Relaxed structures from a DFT study of these cases:
- a 2-atom Pt cluster on bare tetragonal W2N(001), of the β-Mo2N type
- a single Pt adatom on bare tetragonal W2N(001), of the β-Mo2N type
- a 3-atom Pt cluster on bare tetragonal W2N(001), of the β-Mo2N type
- a 4-atom Pt cluster on bare tetragonal W2N(001), of the β-Mo2N type
- a 5-atom Pt cluster on bare tetragonal W2N(001), of the β-Mo2N type
- a 6-atom Pt cluster on bare tetragonal W2N(001), of the β-Mo2N type

They can include metastable forms and reference structures, such as a clean host or a free molecule. Learned potentials proposed many of the starting structures, and made any amorphous part.

A slab (N32Pt4W64), relaxed in RPBE with the first 48 atoms held:
100
Lattice="12.1025 0 0 0 12.1025 0 0 0 24.8" pbc="T T F"
W 3.026 0 2
W 9.077 0 2
W 0 3.026 2
W 6.051 3.026 2
W 3.026 6.051 2
W 9.077 6.051 2
W 0 9.077 2
W 6.051 9.077 2
N 4.538 1.513 2.143
N 10.59 1.513 2.143
N 1.513 4.538 2.143
N 7.564 4.538 2.143
N 4.538 7.564 2.143
N 10.59 7.564 2.143
N 1.513 10.59 2.143
N 7.564 10.59 2.143
W 0 0 2.286
W 6.051 0 2.286
W 3.026 3.026 2.286
W 9.077 3.026 2.286
W 0 6.051 2.286
W 6.051 6.051 2.286
W 3.026 9.077 2.286
W 9.077 9.077 2.286
W 1.513 1.513 3.96
W 7.564 1.513 3.96
W 4.538 4.538 3.96
W 10.59 4.538 3.96
W 1.513 7.564 3.96
W 7.564 7.564 3.96
W 4.538 10.59 3.96
W 10.59 10.59 3.96
N 3.026 0 4.103
N 9.077 0 4.103
N 0 3.026 4.103
N 6.051 3.026 4.103
N 3.026 6.051 4.103
N 9.077 6.051 4.103
N 0 9.077 4.103
N 6.051 9.077 4.103
W 4.538 1.513 4.246
W 10.59 1.513 4.246
W 1.513 4.538 4.246
W 7.564 4.538 4.246
W 4.538 7.564 4.246
W 10.59 7.564 4.246
W 1.513 10.59 4.246
W 7.564 10.59 4.246
W 3.042 9.085 5.964
N 1.496 1.52 6.11
N 7.561 1.504 6.127
N 4.549 4.526 6.124
N 10.583 4.543 6.127
N 7.569 7.561 6.145
N 4.518 10.595 6.129
N 10.586 10.596 6.144
W 12.067 0.009 6.219
W 3.026 3.023 6.156
W 9.074 3.025 6.187
W 6.071 6.03 6.219
W 12.099 6.055 6.226
N 1.531 7.578 6.2
W 9.082 9.077 6.201
W 6.049 12.088 6.225
W 3.056 0.05 6.372
W 9.084 0.015 6.411
W 6.064 3.025 6.408
W 12.066 2.991 6.39
W 2.999 6.013 6.359
W 9.055 6.037 6.427
W 12.075 9.044 6.379
W 6.071 9.108 6.368
N 3.017 9.174 8.007
W 1.506 1.458 8.141
W 4.51 1.51 8.071
W 10.574 1.527 8.09
W 7.582 4.532 8.094
W 1.589 4.553 8.122
W 10.66 7.653 8.137
W 7.553 10.521 8.134
W 1.495 10.556 8.059
W 7.582 1.526 8.162
W 10.596 4.528 8.161
W 4.514 4.647 8.208
W 4.425 7.624 8.211
W 7.399 7.621 8.212
W 10.693 10.552 8.222
W 4.69 10.662 8.204
W 1.447 7.463 8.302
N 3.039 2.973 8.362
N 9.075 9.065 8.395
N 6.117 0.087 8.506
N 12.07 0.058 8.485
N 9.087 3.032 8.512
N 6.092 6 8.472
N 12.048 5.986 8.479
Pt 2.989 5.829 9.987
Pt 0.283 9.126 9.994
Pt 5.756 9.068 10.014
Pt 3.004 8.411 10.487

A slab (N32Pt4W64, net moment 0.1 μB), relaxed in r2SCAN+rVV10 with the first 48 atoms held:
100
Lattice="12.1025 0 0 0 12.1025 0 0 0 24.8" pbc="T T F"
W 3.026 0 2
W 9.077 0 2
W 0 3.026 2
W 6.051 3.026 2
W 3.026 6.051 2
W 9.077 6.051 2
W 0 9.077 2
W 6.051 9.077 2
N 4.538 1.513 2.143
N 10.59 1.513 2.143
N 1.513 4.538 2.143
N 7.564 4.538 2.143
N 4.538 7.564 2.143
N 10.59 7.564 2.143
N 1.513 10.59 2.143
N 7.564 10.59 2.143
W 0 0 2.286
W 6.051 0 2.286
W 3.026 3.026 2.286
W 9.077 3.026 2.286
W 0 6.051 2.286
W 6.051 6.051 2.286
W 3.026 9.077 2.286
W 9.077 9.077 2.286
W 1.513 1.513 3.96
W 7.564 1.513 3.96
W 4.538 4.538 3.96
W 10.59 4.538 3.96
W 1.513 7.564 3.96
W 7.564 7.564 3.96
W 4.538 10.59 3.96
W 10.59 10.59 3.96
N 3.026 0 4.103
N 9.077 0 4.103
N 0 3.026 4.103
N 6.051 3.026 4.103
N 3.026 6.051 4.103
N 9.077 6.051 4.103
N 0 9.077 4.103
N 6.051 9.077 4.103
W 4.538 1.513 4.246
W 10.59 1.513 4.246
W 1.513 4.538 4.246
W 7.564 4.538 4.246
W 4.538 7.564 4.246
W 10.59 7.564 4.246
W 1.513 10.59 4.246
W 7.564 10.59 4.246
W 6.038 0.002 6.106
N 1.518 1.522 6.072
N 7.57 1.511 6.065
W 3.045 3.028 6.127
W 9.074 3.029 6.136
N 4.557 4.541 6.08
N 10.598 4.543 6.072
W 0.002 6.07 6.126
W 6.05 6.055 6.104
N 1.515 7.582 6.08
N 7.582 7.557 6.06
W 3.029 9.076 6.106
W 9.079 9.063 6.107
N 4.531 10.608 6.06
N 10.588 10.596 6.066
W 0.003 12.1 6.136
W 3.014 0.003 6.343
W 9.128 0.052 6.313
W 6.066 3.02 6.341
W 12.073 2.996 6.324
W 3.014 6.039 6.309
W 9.081 6.04 6.343
W 6.058 9.084 6.29
W 12.097 9.092 6.341
W 4.554 1.514 7.964
W 10.597 1.519 7.975
W 1.47 4.496 8.008
W 7.555 4.557 7.976
W 10.591 7.578 7.964
W 1.531 10.582 7.976
W 7.584 10.611 8.008
W 1.485 1.493 8.073
W 7.592 1.521 8.068
W 4.412 4.539 8.109
W 10.569 4.51 8.072
W 1.516 7.44 8.109
W 7.47 7.639 8.093
W 4.61 10.493 8.094
W 10.596 10.617 8.067
W 4.548 7.572 8.205
N 6.042 0.039 8.274
N 2.996 2.958 8.322
N 6.079 5.984 8.258
N 12.036 6.023 8.32
N 2.957 9.103 8.262
N 9.116 9.068 8.277
N 12.086 0.005 8.378
N 9.083 3.009 8.379
Pt 2.935 5.96 9.74
Pt 6.258 9.284 9.78
Pt 4.542 7.56 10.757
Pt 5.979 9.014 12.2

A slab (N32Pt4W64), relaxed in RPBE with the first 48 atoms held:
100
Lattice="12.1025 0 0 0 12.1025 0 0 0 24.8" pbc="T T F"
W 3.026 0 2
W 9.077 0 2
W 0 3.026 2
W 6.051 3.026 2
W 3.026 6.051 2
W 9.077 6.051 2
W 0 9.077 2
W 6.051 9.077 2
N 4.538 1.513 2.143
N 10.59 1.513 2.143
N 1.513 4.538 2.143
N 7.564 4.538 2.143
N 4.538 7.564 2.143
N 10.59 7.564 2.143
N 1.513 10.59 2.143
N 7.564 10.59 2.143
W 0 0 2.286
W 6.051 0 2.286
W 3.026 3.026 2.286
W 9.077 3.026 2.286
W 0 6.051 2.286
W 6.051 6.051 2.286
W 3.026 9.077 2.286
W 9.077 9.077 2.286
W 1.513 1.513 3.96
W 7.564 1.513 3.96
W 4.538 4.538 3.96
W 10.59 4.538 3.96
W 1.513 7.564 3.96
W 7.564 7.564 3.96
W 4.538 10.59 3.96
W 10.59 10.59 3.96
N 3.026 0 4.103
N 9.077 0 4.103
N 0 3.026 4.103
N 6.051 3.026 4.103
N 3.026 6.051 4.103
N 9.077 6.051 4.103
N 0 9.077 4.103
N 6.051 9.077 4.103
W 4.538 1.513 4.246
W 10.59 1.513 4.246
W 1.513 4.538 4.246
W 7.564 4.538 4.246
W 4.538 7.564 4.246
W 10.59 7.564 4.246
W 1.513 10.59 4.246
W 7.564 10.59 4.246
N 1.516 1.517 6.125
N 7.566 1.51 6.122
N 4.551 4.538 6.136
N 10.593 4.541 6.125
N 1.512 7.576 6.136
N 7.574 7.554 6.119
N 4.528 10.6 6.119
N 10.587 10.592 6.122
W 6.039 -0.001 6.192
W 3.043 3.029 6.202
W 9.073 3.03 6.204
W 6.053 6.05 6.199
W 0.003 6.069 6.201
W 3.024 9.079 6.199
W 9.076 9.064 6.192
W 0.005 12.099 6.204
W 3.014 -0.001 6.414
W 9.121 0.044 6.378
W 6.064 3.026 6.412
W 12.076 2.999 6.388
W 3.017 6.043 6.376
W 9.076 6.039 6.413
W 0.001 9.089 6.412
W 6.057 9.083 6.354
W 4.542 1.512 8.074
W 10.589 1.512 8.08
W 1.478 4.504 8.113
W 7.559 4.551 8.091
W 10.589 7.567 8.074
W 1.525 10.585 8.091
W 7.575 10.601 8.123
W 1.49 1.497 8.161
W 7.586 1.529 8.158
W 10.574 4.515 8.161
W 4.429 4.568 8.206
W 1.543 7.455 8.205
W 7.486 7.665 8.191
W 4.639 10.511 8.191
W 10.606 10.611 8.158
N 6.054 0.048 8.416
N 3.007 2.969 8.442
N 6.098 5.992 8.403
N 12.046 6.033 8.442
W 4.548 7.574 8.376
N 2.967 9.124 8.403
N 9.125 9.079 8.417
N 12.088 0.011 8.506
N 9.088 3.011 8.506
Pt 2.919 5.943 9.92
Pt 6.258 9.284 9.967
Pt 4.532 7.563 10.988
Pt 6.001 9.045 12.443

A slab (N32Pt5W64), relaxed in PBEsol with the first 48 atoms held:
101
Lattice="12.1025 0 0 0 12.1025 0 0 0 24.8" pbc="T T F"
W 3.026 0 2
W 9.077 0 2
W 0 3.026 2
W 6.051 3.026 2
W 3.026 6.051 2
W 9.077 6.051 2
W 0 9.077 2
W 6.051 9.077 2
N 4.538 1.513 2.143
N 10.59 1.513 2.143
N 1.513 4.538 2.143
N 7.564 4.538 2.143
N 4.538 7.564 2.143
N 10.59 7.564 2.143
N 1.513 10.59 2.143
N 7.564 10.59 2.143
W 0 0 2.286
W 6.051 0 2.286
W 3.026 3.026 2.286
W 9.077 3.026 2.286
W 0 6.051 2.286
W 6.051 6.051 2.286
W 3.026 9.077 2.286
W 9.077 9.077 2.286
W 1.513 1.513 3.96
W 7.564 1.513 3.96
W 4.538 4.538 3.96
W 10.59 4.538 3.96
W 1.513 7.564 3.96
W 7.564 7.564 3.96
W 4.538 10.59 3.96
W 10.59 10.59 3.96
N 3.026 0 4.103
N 9.077 0 4.103
N 0 3.026 4.103
N 6.051 3.026 4.103
N 3.026 6.051 4.103
N 9.077 6.051 4.103
N 0 9.077 4.103
N 6.051 9.077 4.103
W 4.538 1.513 4.246
W 10.59 1.513 4.246
W 1.513 4.538 4.246
W 7.564 4.538 4.246
W 4.538 7.564 4.246
W 10.59 7.564 4.246
W 1.513 10.59 4.246
W 7.564 10.59 4.246
W 6.06 6.045 5.853
W 0.001 0.004 6.108
W 6.05 0 6.093
N 1.509 1.511 6.064
N 7.576 1.502 6.078
W 3.017 3.019 6.142
W 9.117 2.983 6.146
N 4.549 4.548 6.103
N 10.599 4.527 6.083
W 12.101 6.051 6.101
N 1.506 7.573 6.08
N 7.553 7.554 6.08
W 9.084 9.085 6.141
N 4.528 10.598 6.082
N 10.591 10.589 6.065
W 2.975 9.124 6.15
W 9.101 0.017 6.332
W 6.011 2.981 6.271
W 12.081 3.005 6.337
W 2.957 5.979 6.267
W 9.117 6.092 6.269
W 0.017 9.094 6.325
W 6.117 9.144 6.26
W 3.007 12.077 6.325
N 6.037 6.102 7.835
W 4.541 7.558 7.948
W 10.607 1.5 7.993
W 4.639 1.564 8.026
W 1.578 4.637 8.03
W 10.546 7.469 8.022
W 7.472 10.54 8.02
W 1.496 10.606 7.987
W 1.522 1.499 8.056
W 7.526 1.666 8.109
W 4.441 4.434 8.15
W 7.481 4.603 8.06
W 10.416 4.595 8.108
W 1.655 7.504 8.104
W 7.696 7.704 8.112
W 4.609 10.426 8.103
W 10.614 10.603 8.057
N -0.001 6.044 8.243
N 6.056 12.095 8.232
N 2.961 2.959 8.337
N 9.133 2.97 8.338
N 2.959 9.14 8.33
N 9.168 9.167 8.337
N 0.008 0.009 8.353
Pt 6.072 3.134 9.803
Pt 8.81 6.037 9.802
Pt 3.325 6.117 9.791
Pt 5.989 8.664 9.805
Pt 6.067 5.802 10.207

A slab (N32Pt5W64), relaxed in PBEsol with the first 48 atoms held:
101
Lattice="12.1025 0 0 0 12.1025 0 0 0 24.8" pbc="T T F"
W 3.026 0 2
W 9.077 0 2
W 0 3.026 2
W 6.051 3.026 2
W 3.026 6.051 2
W 9.077 6.051 2
W 0 9.077 2
W 6.051 9.077 2
N 4.538 1.513 2.143
N 10.59 1.513 2.143
N 1.513 4.538 2.143
N 7.564 4.538 2.143
N 4.538 7.564 2.143
N 10.59 7.564 2.143
N 1.513 10.59 2.143
N 7.564 10.59 2.143
W 0 0 2.286
W 6.051 0 2.286
W 3.026 3.026 2.286
W 9.077 3.026 2.286
W 0 6.051 2.286
W 6.051 6.051 2.286
W 3.026 9.077 2.286
W 9.077 9.077 2.286
W 1.513 1.513 3.96
W 7.564 1.513 3.96
W 4.538 4.538 3.96
W 10.59 4.538 3.96
W 1.513 7.564 3.96
W 7.564 7.564 3.96
W 4.538 10.59 3.96
W 10.59 10.59 3.96
N 3.026 0 4.103
N 9.077 0 4.103
N 0 3.026 4.103
N 6.051 3.026 4.103
N 3.026 6.051 4.103
N 9.077 6.051 4.103
N 0 9.077 4.103
N 6.051 9.077 4.103
W 4.538 1.513 4.246
W 10.59 1.513 4.246
W 1.513 4.538 4.246
W 7.564 4.538 4.246
W 4.538 7.564 4.246
W 10.59 7.564 4.246
W 1.513 10.59 4.246
W 7.564 10.59 4.246
W 6.051 6.051 5.864
W 0 0 6.111
W 6.051 0 6.1
N 1.511 1.511 6.065
N 7.575 1.505 6.082
W 3.017 3.017 6.141
N 4.548 4.548 6.09
N 10.598 4.527 6.081
W 0 6.051 6.1
N 1.505 7.575 6.081
N 7.554 7.554 6.093
W 9.086 9.086 6.14
N 4.527 10.598 6.081
N 10.592 10.592 6.064
W 9.119 2.983 6.151
W 2.983 9.12 6.151
W 9.097 0.021 6.329
W 5.998 2.973 6.266
W 12.082 3.005 6.329
W 2.972 5.997 6.266
W 9.129 6.104 6.267
W 0.021 9.097 6.329
W 6.105 9.13 6.266
W 3.006 12.083 6.329
N 6.047 6.049 7.852
W 10.603 1.5 7.99
W 4.634 1.566 8.025
W 1.566 4.633 8.025
W 7.536 4.568 8.004
W 4.565 7.537 8.001
W 10.535 7.468 8.026
W 7.469 10.535 8.026
W 1.499 10.603 7.99
W 1.499 1.499 8.058
W 7.502 1.667 8.106
W 4.413 4.413 8.126
W 10.438 4.599 8.106
W 1.667 7.502 8.106
W 7.686 7.686 8.13
W 4.599 10.438 8.106
W 10.601 10.601 8.057
N 6.052 0.001 8.242
N 0 6.051 8.242
N 2.943 2.943 8.337
N 9.137 2.966 8.335
N 2.965 9.138 8.334
N 9.156 9.156 8.337
N 12.101 -0.001 8.354
Pt 6.087 3.294 9.797
Pt 8.825 6.014 9.796
Pt 3.298 6.089 9.797
Pt 6.013 8.822 9.796
Pt 6.069 6.063 10.158

A slab (N32Pt5W64), relaxed in PBEsol with the first 48 atoms held:
101
Lattice="12.1025 0 0 0 12.1025 0 0 0 24.8" pbc="T T F"
W 3.026 0 2
W 9.077 0 2
W 0 3.026 2
W 6.051 3.026 2
W 3.026 6.051 2
W 9.077 6.051 2
W 0 9.077 2
W 6.051 9.077 2
N 4.538 1.513 2.143
N 10.59 1.513 2.143
N 1.513 4.538 2.143
N 7.564 4.538 2.143
N 4.538 7.564 2.143
N 10.59 7.564 2.143
N 1.513 10.59 2.143
N 7.564 10.59 2.143
W 0 0 2.286
W 6.051 0 2.286
W 3.026 3.026 2.286
W 9.077 3.026 2.286
W 0 6.051 2.286
W 6.051 6.051 2.286
W 3.026 9.077 2.286
W 9.077 9.077 2.286
W 1.513 1.513 3.96
W 7.564 1.513 3.96
W 4.538 4.538 3.96
W 10.59 4.538 3.96
W 1.513 7.564 3.96
W 7.564 7.564 3.96
W 4.538 10.59 3.96
W 10.59 10.59 3.96
N 3.026 0 4.103
N 9.077 0 4.103
N 0 3.026 4.103
N 6.051 3.026 4.103
N 3.026 6.051 4.103
N 9.077 6.051 4.103
N 0 9.077 4.103
N 6.051 9.077 4.103
W 4.538 1.513 4.246
W 10.59 1.513 4.246
W 1.513 4.538 4.246
W 7.564 4.538 4.246
W 4.538 7.564 4.246
W 10.59 7.564 4.246
W 1.513 10.59 4.246
W 7.564 10.59 4.246
W 0.038 6.045 5.914
W 6.017 0.015 6.106
N 1.506 1.504 6.088
N 7.545 1.523 6.061
W 3.033 3.008 6.119
W 9.062 3.016 6.112
N 4.546 4.539 6.064
N 10.596 4.554 6.075
W 6.069 6.041 6.146
N 1.517 7.553 6.061
N 7.561 7.584 6.097
W 3.021 9.073 6.144
N 4.527 10.588 6.069
N 10.567 10.589 6.082
W 9.094 9.073 6.177
W 12.09 12.093 6.155
W 3.032 0.032 6.312
W 9.037 0.005 6.309
W 6.04 3.05 6.321
W 12.085 3.012 6.277
W 3.074 6.096 6.292
W 9.072 6.081 6.329
W 0.011 9.108 6.297
W 6.05 9.094 6.332
W 4.506 1.53 7.964
W 10.647 1.531 8.005
W 1.501 4.487 7.954
W 7.578 4.58 7.975
N 0.172 6.001 7.978
W 4.546 7.569 7.969
W 1.46 10.572 8.044
W 7.464 10.715 7.962
W 7.512 1.506 8.051
W 1.453 1.618 8.115
W 10.423 4.367 8.135
W 4.481 4.583 8.054
W 10.762 7.277 8.082
W 7.469 7.518 8.126
W 1.551 7.734 8.086
W 10.679 10.624 8.105
W 4.501 10.65 8.062
N 0.047 0.042 8.334
N 8.968 2.944 8.312
N 3.072 3.012 8.326
N 3.111 9.118 8.35
N 8.874 9.378 8.261
N 5.958 0.076 8.385
N 6.016 6.025 8.376
Pt 12.029 3.28 9.785
Pt 12.037 8.99 9.771
Pt 9.281 8.262 9.914
Pt 10.38 5.772 10.206
Pt 10.962 7.805 11.747

A slab (N32Pt5W64), relaxed in PBEsol with the first 48 atoms held:
101
Lattice="12.1025 0 0 0 12.1025 0 0 0 24.8" pbc="T T F"
W 3.026 0 2
W 9.077 0 2
W 0 3.026 2
W 6.051 3.026 2
W 3.026 6.051 2
W 9.077 6.051 2
W 0 9.077 2
W 6.051 9.077 2
N 4.538 1.513 2.143
N 10.59 1.513 2.143
N 1.513 4.538 2.143
N 7.564 4.538 2.143
N 4.538 7.564 2.143
N 10.59 7.564 2.143
N 1.513 10.59 2.143
N 7.564 10.59 2.143
W 0 0 2.286
W 6.051 0 2.286
W 3.026 3.026 2.286
W 9.077 3.026 2.286
W 0 6.051 2.286
W 6.051 6.051 2.286
W 3.026 9.077 2.286
W 9.077 9.077 2.286
W 1.513 1.513 3.96
W 7.564 1.513 3.96
W 4.538 4.538 3.96
W 10.59 4.538 3.96
W 1.513 7.564 3.96
W 7.564 7.564 3.96
W 4.538 10.59 3.96
W 10.59 10.59 3.96
N 3.026 0 4.103
N 9.077 0 4.103
N 0 3.026 4.103
N 6.051 3.026 4.103
N 3.026 6.051 4.103
N 9.077 6.051 4.103
N 0 9.077 4.103
N 6.051 9.077 4.103
W 4.538 1.513 4.246
W 10.59 1.513 4.246
W 1.513 4.538 4.246
W 7.564 4.538 4.246
W 4.538 7.564 4.246
W 10.59 7.564 4.246
W 1.513 10.59 4.246
W 7.564 10.59 4.246
N 1.507 1.532 6.047
N 7.554 1.533 6.04
N 10.575 4.546 6.048
N 7.569 7.554 6.044
W 12.014 0.01 6.089
W 9.085 3.043 6.099
W 3.042 3.067 6.12
N 4.562 4.545 6.072
W 6.081 6.038 6.083
W 12.082 6.051 6.112
N 1.502 7.549 6.091
W 3.073 8.98 6.131
W 9.072 9.062 6.12
N 4.543 10.565 6.072
N 10.562 10.588 6.087
W 6.109 12.077 6.067
W 3.087 0.052 6.227
W 9.043 0.037 6.295
W 0.007 3.017 6.3
W 6.071 3.072 6.321
W 3.046 6.03 6.272
W 9.056 6.03 6.327
W 12.049 9.019 6.324
W 6.06 9.101 6.306
W 1.461 10.81 7.811
W 7.532 10.575 7.941
W 4.526 1.467 7.962
W 7.553 1.57 8.027
W 7.576 4.538 7.978
W 10.596 4.501 8.044
W 7.543 7.582 8.041
W 10.611 7.577 8.03
W 10.521 1.416 8.091
W 1.483 1.475 8.071
W 1.624 4.57 8.08
W 4.518 4.668 8.149
W 4.442 7.521 8.069
W 4.611 10.801 8.092
W 1.515 7.381 8.173
W 10.42 10.587 8.158
N 6.164 0.057 8.309
N 9.088 3.035 8.328
N 12.041 5.976 8.308
N 6.108 6.057 8.293
N 9.004 9.047 8.323
N 10.361 0.016 9.414
N 3.041 4.678 9.415
N 3.047 7.456 9.386
Pt 0.131 9.2 9.524
Pt 2.964 9.475 9.508
Pt 2.957 0.037 9.735
Pt 3.103 2.682 9.655
Pt 0.24 12.02 9.744

A slab (N32Pt5W64, net moment 0.3 μB), relaxed in r2SCAN+rVV10 with the first 48 atoms held:
101
Lattice="12.1025 0 0 0 12.1025 0 0 0 24.8" pbc="T T F"
W 3.026 0 2
W 9.077 0 2
W 0 3.026 2
W 6.051 3.026 2
W 3.026 6.051 2
W 9.077 6.051 2
W 0 9.077 2
W 6.051 9.077 2
N 4.538 1.513 2.143
N 10.59 1.513 2.143
N 1.513 4.538 2.143
N 7.564 4.538 2.143
N 4.538 7.564 2.143
N 10.59 7.564 2.143
N 1.513 10.59 2.143
N 7.564 10.59 2.143
W 0 0 2.286
W 6.051 0 2.286
W 3.026 3.026 2.286
W 9.077 3.026 2.286
W 0 6.051 2.286
W 6.051 6.051 2.286
W 3.026 9.077 2.286
W 9.077 9.077 2.286
W 1.513 1.513 3.96
W 7.564 1.513 3.96
W 4.538 4.538 3.96
W 10.59 4.538 3.96
W 1.513 7.564 3.96
W 7.564 7.564 3.96
W 4.538 10.59 3.96
W 10.59 10.59 3.96
N 3.026 0 4.103
N 9.077 0 4.103
N 0 3.026 4.103
N 6.051 3.026 4.103
N 3.026 6.051 4.103
N 9.077 6.051 4.103
N 0 9.077 4.103
N 6.051 9.077 4.103
W 4.538 1.513 4.246
W 10.59 1.513 4.246
W 1.513 4.538 4.246
W 7.564 4.538 4.246
W 4.538 7.564 4.246
W 10.59 7.564 4.246
W 1.513 10.59 4.246
W 7.564 10.59 4.246
W 6.069 6.034 5.842
W 12.097 6.056 6.044
W 6.047 0.007 6.053
W 12.1 0.003 6.109
N 1.513 1.514 6.072
N 7.574 1.495 6.09
W 3.017 3.02 6.147
W 9.116 2.985 6.145
N 10.606 4.529 6.089
N 4.554 4.555 6.09
N 7.548 7.549 6.093
N 1.502 7.572 6.092
W 9.084 9.084 6.148
N 4.53 10.599 6.091
N 10.589 10.591 6.072
W 2.967 9.136 6.167
W 6.017 2.991 6.292
W 2.931 5.959 6.274
W 9.115 6.088 6.292
W 0.023 9.097 6.34
W 6.144 9.171 6.276
W 3.005 12.08 6.34
W 9.102 0.023 6.365
W 12.079 3 6.363
N 5.99 6.106 7.824
W 4.54 7.564 7.917
W 4.644 1.538 8.018
W 10.606 1.496 8.003
W 1.542 4.643 8.014
W 10.569 7.456 8.018
W 1.492 10.612 7.997
W 7.461 10.557 8.017
W 1.51 1.48 8.071
W 7.534 1.728 8.128
W 4.37 4.386 8.122
W 10.376 4.557 8.127
W 1.71 7.513 8.118
W 7.715 7.727 8.127
W 4.594 10.406 8.118
W 10.621 10.587 8.071
N 6.059 -0.001 8.198
W 7.416 4.689 8.158
N 0.005 6.047 8.187
N 12.096 0.003 8.387
N 2.917 2.925 8.366
N 9.128 2.971 8.378
N 2.957 9.155 8.378
N 9.175 9.18 8.367
Pt 6.029 3.182 9.826
Pt 3.514 6.126 9.83
Pt 8.957 6.071 9.823
Pt 5.976 8.595 9.827
Pt 6.342 5.805 10.381

A slab (N32Pt5W64), relaxed in RPBE with the first 48 atoms held:
101
Lattice="12.1025 0 0 0 12.1025 0 0 0 24.8" pbc="T T F"
W 3.026 0 2
W 9.077 0 2
W 0 3.026 2
W 6.051 3.026 2
W 3.026 6.051 2
W 9.077 6.051 2
W 0 9.077 2
W 6.051 9.077 2
N 4.538 1.513 2.143
N 10.59 1.513 2.143
N 1.513 4.538 2.143
N 7.564 4.538 2.143
N 4.538 7.564 2.143
N 10.59 7.564 2.143
N 1.513 10.59 2.143
N 7.564 10.59 2.143
W 0 0 2.286
W 6.051 0 2.286
W 3.026 3.026 2.286
W 9.077 3.026 2.286
W 0 6.051 2.286
W 6.051 6.051 2.286
W 3.026 9.077 2.286
W 9.077 9.077 2.286
W 1.513 1.513 3.96
W 7.564 1.513 3.96
W 4.538 4.538 3.96
W 10.59 4.538 3.96
W 1.513 7.564 3.96
W 7.564 7.564 3.96
W 4.538 10.59 3.96
W 10.59 10.59 3.96
N 3.026 0 4.103
N 9.077 0 4.103
N 0 3.026 4.103
N 6.051 3.026 4.103
N 3.026 6.051 4.103
N 9.077 6.051 4.103
N 0 9.077 4.103
N 6.051 9.077 4.103
W 4.538 1.513 4.246
W 10.59 1.513 4.246
W 1.513 4.538 4.246
W 7.564 4.538 4.246
W 4.538 7.564 4.246
W 10.59 7.564 4.246
W 1.513 10.59 4.246
W 7.564 10.59 4.246
W 6.061 6.043 5.923
N 1.513 1.516 6.126
N 7.575 1.504 6.132
N 10.599 4.527 6.14
N 1.506 7.574 6.139
N 7.551 7.553 6.141
N 4.526 10.598 6.138
N 10.588 10.588 6.127
W 0 0.005 6.181
W 6.048 0.005 6.171
W 3.026 3.026 6.229
W 9.104 2.997 6.215
N 4.552 4.552 6.168
W 12.097 6.054 6.187
W 2.987 9.111 6.229
W 9.079 9.075 6.224
W 2.958 5.987 6.346
W 6.11 9.145 6.337
W 9.102 0.018 6.418
W 6.019 2.985 6.356
W 12.082 3.004 6.426
W 9.107 6.077 6.352
W 0.015 9.095 6.405
W 3.004 12.08 6.406
N 6.02 6.111 7.939
W 10.603 1.5 8.101
W 4.63 1.556 8.133
W 1.576 4.632 8.136
W 10.544 7.476 8.133
W 4.535 7.567 8.069
W 7.478 10.543 8.119
W 1.497 10.607 8.094
W 1.515 1.492 8.16
W 7.531 1.661 8.209
W 7.456 4.627 8.239
W 10.422 4.595 8.211
W 1.64 7.502 8.206
W 7.685 7.697 8.218
W 4.604 10.44 8.201
W 10.622 10.605 8.159
W 4.444 4.439 8.257
N 12.098 6.042 8.384
N 6.057 12.093 8.362
N 0.005 0.01 8.525
N 2.952 2.953 8.484
N 9.132 2.974 8.477
N 2.951 9.144 8.473
N 9.169 9.174 8.48
Pt 6.051 3.05 9.991
Pt 3.332 6.11 9.976
Pt 8.879 6.062 9.991
Pt 6 8.678 9.989
Pt 6.133 5.722 10.473

A slab (N32Pt5W64, net moment 0.4 μB), relaxed in r2SCAN+rVV10 with the first 48 atoms held:
101
Lattice="12.1025 0 0 0 12.1025 0 0 0 24.8" pbc="T T F"
W 3.026 0 2
W 9.077 0 2
W 0 3.026 2
W 6.051 3.026 2
W 3.026 6.051 2
W 9.077 6.051 2
W 0 9.077 2
W 6.051 9.077 2
N 4.538 1.513 2.143
N 10.59 1.513 2.143
N 1.513 4.538 2.143
N 7.564 4.538 2.143
N 4.538 7.564 2.143
N 10.59 7.564 2.143
N 1.513 10.59 2.143
N 7.564 10.59 2.143
W 0 0 2.286
W 6.051 0 2.286
W 3.026 3.026 2.286
W 9.077 3.026 2.286
W 0 6.051 2.286
W 6.051 6.051 2.286
W 3.026 9.077 2.286
W 9.077 9.077 2.286
W 1.513 1.513 3.96
W 7.564 1.513 3.96
W 4.538 4.538 3.96
W 10.59 4.538 3.96
W 1.513 7.564 3.96
W 7.564 7.564 3.96
W 4.538 10.59 3.96
W 10.59 10.59 3.96
N 3.026 0 4.103
N 9.077 0 4.103
N 0 3.026 4.103
N 6.051 3.026 4.103
N 3.026 6.051 4.103
N 9.077 6.051 4.103
N 0 9.077 4.103
N 6.051 9.077 4.103
W 4.538 1.513 4.246
W 10.59 1.513 4.246
W 1.513 4.538 4.246
W 7.564 4.538 4.246
W 4.538 7.564 4.246
W 10.59 7.564 4.246
W 1.513 10.59 4.246
W 7.564 10.59 4.246
W 0.031 6.051 5.893
W 6.02 0.012 6.111
N 1.504 1.502 6.097
N 7.548 1.524 6.067
W 3.035 3.005 6.125
W 9.069 3.009 6.116
N 4.546 4.538 6.07
N 10.602 4.561 6.088
W 6.068 6.041 6.146
N 1.513 7.547 6.069
N 7.562 7.586 6.1
N 4.525 10.583 6.077
N 10.561 10.589 6.083
W 3.015 9.073 6.153
W 9.097 9.076 6.173
W 12.085 12.092 6.159
W 3.042 0.036 6.33
W 9.034 0.004 6.329
W 6.032 3.039 6.337
W 12.077 3.007 6.298
W 3.078 6.101 6.306
W 0.014 9.11 6.316
W 9.088 6.097 6.351
W 6.061 9.101 6.353
W 4.51 1.527 7.97
W 10.656 1.529 8.009
W 1.505 4.493 7.951
W 7.57 4.571 7.958
N 0.18 6.009 7.957
W 4.544 7.568 7.969
W 1.466 10.58 8.047
W 7.479 10.707 7.97
W 7.513 1.502 8.064
W 1.462 1.63 8.129
W 4.471 4.591 8.066
W 10.77 7.272 8.088
W 7.459 7.498 8.138
W 1.563 7.754 8.098
W 10.704 10.628 8.114
W 4.51 10.657 8.078
W 10.406 4.359 8.153
N 8.959 2.932 8.346
N 8.903 9.381 8.276
N 0.063 0.053 8.353
N 5.966 0.071 8.416
N 3.082 3.011 8.354
N 6.012 6.016 8.401
N 3.129 9.131 8.382
Pt 12.04 3.315 9.805
Pt 12.023 8.991 9.798
Pt 9.249 8.184 9.922
Pt 10.48 5.749 10.239
Pt 10.943 7.832 11.786
